Relaxed surfaces of MoFeAs2 (P21/m)

Miller indices refer to the conventional cell with roughly a = 5.7 Å, b = 3.3 Å, c = 6.2 Å, beta = 90.5°. A slab's termination, or an adsorbate's site, needn't be the most stable one. Unless it was free, the lattice is the bulk crystal's, which may come from another functional.

A (101) slab (16 As, 8 Fe and 8 Mo atoms), relaxed in RPBE:
32
Lattice="3.3679 0 0 0 17.3038 0 0 0 22.3008" pbc="T T F"
As 0.842 2.962 7.253
As 0.842 11.614 7.253
As 0.842 6.832 7.87
As 0.842 15.484 7.87
Mo 2.526 4.759 8.139
Mo 2.526 13.411 8.139
Fe 0.842 0.551 8.377
Fe 0.842 9.202 8.377
Fe 2.526 7.402 9.678
Fe 2.526 16.054 9.678
Mo 0.842 3.2 9.804
Mo 0.842 11.852 9.804
As 2.526 1.185 10.02
As 2.526 9.837 10.02
As 2.526 4.921 10.666
As 2.526 13.573 10.666
As 0.842 7.185 11.634
As 0.842 15.837 11.634
As 0.842 2.269 12.281
As 0.842 10.921 12.281
Mo 2.526 0.253 12.497
Mo 2.526 8.905 12.497
Fe 0.842 4.704 12.623
Fe 0.842 13.356 12.623
Fe 2.526 2.903 13.923
Fe 2.526 11.555 13.923
Mo 0.842 7.347 14.162
Mo 0.842 15.998 14.162
As 2.526 5.273 14.431
As 2.526 13.925 14.431
As 2.526 0.491 15.048
As 2.526 9.143 15.048

A (101) slab with H added as an adsorbate (32 As, 16 Fe, 1 H and 16 Mo atoms, net moment 0.8 μB), relaxed in RPBE with the first 32 atoms held:
65
Lattice="6.7358 0 0 0 17.3038 0 0 0 22.3008" pbc="T T F"
As 0.842 2.962 6.003
As 4.21 2.962 6.003
As 0.842 11.614 6.003
As 4.21 11.614 6.003
As 0.842 6.832 6.62
As 4.21 6.832 6.62
As 0.842 15.484 6.62
As 4.21 15.484 6.62
Mo 2.526 4.759 6.889
Mo 5.894 4.759 6.889
Mo 2.526 13.411 6.889
Mo 5.894 13.411 6.889
Fe 0.842 0.551 7.127
Fe 4.21 0.551 7.127
Fe 0.842 9.202 7.127
Fe 4.21 9.202 7.127
Fe 2.526 7.402 8.428
Fe 5.894 7.402 8.428
Fe 2.526 16.054 8.428
Fe 5.894 16.054 8.428
Mo 0.842 3.2 8.554
Mo 4.21 3.2 8.554
Mo 0.842 11.852 8.554
Mo 4.21 11.852 8.554
As 2.526 1.185 8.77
As 5.894 1.185 8.77
As 2.526 9.837 8.77
As 5.894 9.837 8.77
As 2.526 4.921 9.416
As 5.894 4.921 9.416
As 2.526 13.573 9.416
As 5.894 13.573 9.416
As 0.842 7.193 10.373
As 4.21 7.189 10.383
As 0.842 15.831 10.381
As 4.21 15.855 10.384
As 0.841 2.216 10.929
As 0.843 10.885 10.982
As 4.21 10.954 11.088
As 4.21 2.334 11.203
Mo 2.533 8.906 11.247
Mo 5.887 8.907 11.247
Mo 2.522 0.253 11.258
Mo 5.897 0.253 11.258
Fe 0.844 4.703 11.319
Fe 4.214 13.39 11.349
Fe 4.208 4.736 11.366
Fe 0.838 13.329 11.371
Fe 2.249 2.866 12.741
Fe 6.169 2.865 12.741
Fe 2.403 11.518 12.699
Fe 6.018 11.522 12.698
Mo 0.842 7.308 12.898
Mo 4.21 7.347 12.915
Mo 0.841 15.964 12.904
Mo 4.209 15.964 12.914
As 2.524 5.262 13.153
As 5.896 5.262 13.152
As 2.527 13.895 13.173
As 5.892 13.896 13.177
H 0.84 2.889 13.717
As 2.507 0.432 13.809
As 5.911 0.433 13.809
As 2.494 9.12 13.802
As 5.926 9.121 13.801

A (101) slab with Cl added as an adsorbate (32 As, 1 Cl, 16 Fe and 16 Mo atoms, net moment 0.4 μB), relaxed in RPBE with the first 32 atoms held:
65
Lattice="6.7358 0 0 0 17.3038 0 0 0 22.3008" pbc="T T F"
As 0.842 2.962 6.003
As 4.21 2.962 6.003
As 0.842 11.614 6.003
As 4.21 11.614 6.003
As 0.842 6.832 6.62
As 4.21 6.832 6.62
As 0.842 15.484 6.62
As 4.21 15.484 6.62
Mo 2.526 4.759 6.889
Mo 5.894 4.759 6.889
Mo 2.526 13.411 6.889
Mo 5.894 13.411 6.889
Fe 0.842 0.551 7.127
Fe 4.21 0.551 7.127
Fe 0.842 9.202 7.127
Fe 4.21 9.202 7.127
Fe 2.526 7.402 8.428
Fe 5.894 7.402 8.428
Fe 2.526 16.054 8.428
Fe 5.894 16.054 8.428
Mo 0.842 3.2 8.554
Mo 4.21 3.2 8.554
Mo 0.842 11.852 8.554
Mo 4.21 11.852 8.554
As 2.526 1.185 8.77
As 5.894 1.185 8.77
As 2.526 9.837 8.77
As 5.894 9.837 8.77
As 2.526 4.921 9.416
As 5.894 4.921 9.416
As 2.526 13.573 9.416
As 5.894 13.573 9.416
As 0.842 7.192 10.369
As 4.21 7.205 10.357
As 0.842 15.841 10.363
As 4.21 15.845 10.36
As 0.842 2.237 10.98
As 0.842 10.885 10.973
As 4.21 2.28 11.059
Mo 2.528 0.253 11.235
Mo 5.892 0.253 11.235
As 4.21 10.991 11.236
Fe 0.842 4.669 11.349
Fe 4.21 4.7 11.33
Mo 2.531 8.904 11.268
Mo 5.888 8.904 11.268
Fe 0.842 13.365 11.319
Fe 4.21 13.405 11.297
Fe 2.433 2.826 12.686
Fe 5.987 2.826 12.686
Fe 2.249 11.504 12.85
Fe 6.17 11.504 12.85
Mo 0.842 7.245 12.889
Mo 4.21 7.203 12.872
Mo 0.842 15.985 12.886
Mo 4.21 16.018 12.891
As 2.553 13.963 13.056
As 5.867 13.963 13.056
As 2.525 5.176 13.17
As 5.895 5.176 13.17
As 2.501 0.478 13.798
As 5.919 0.478 13.798
As 2.554 8.914 13.835
As 5.866 8.914 13.835
Cl 0.842 11.624 14.767
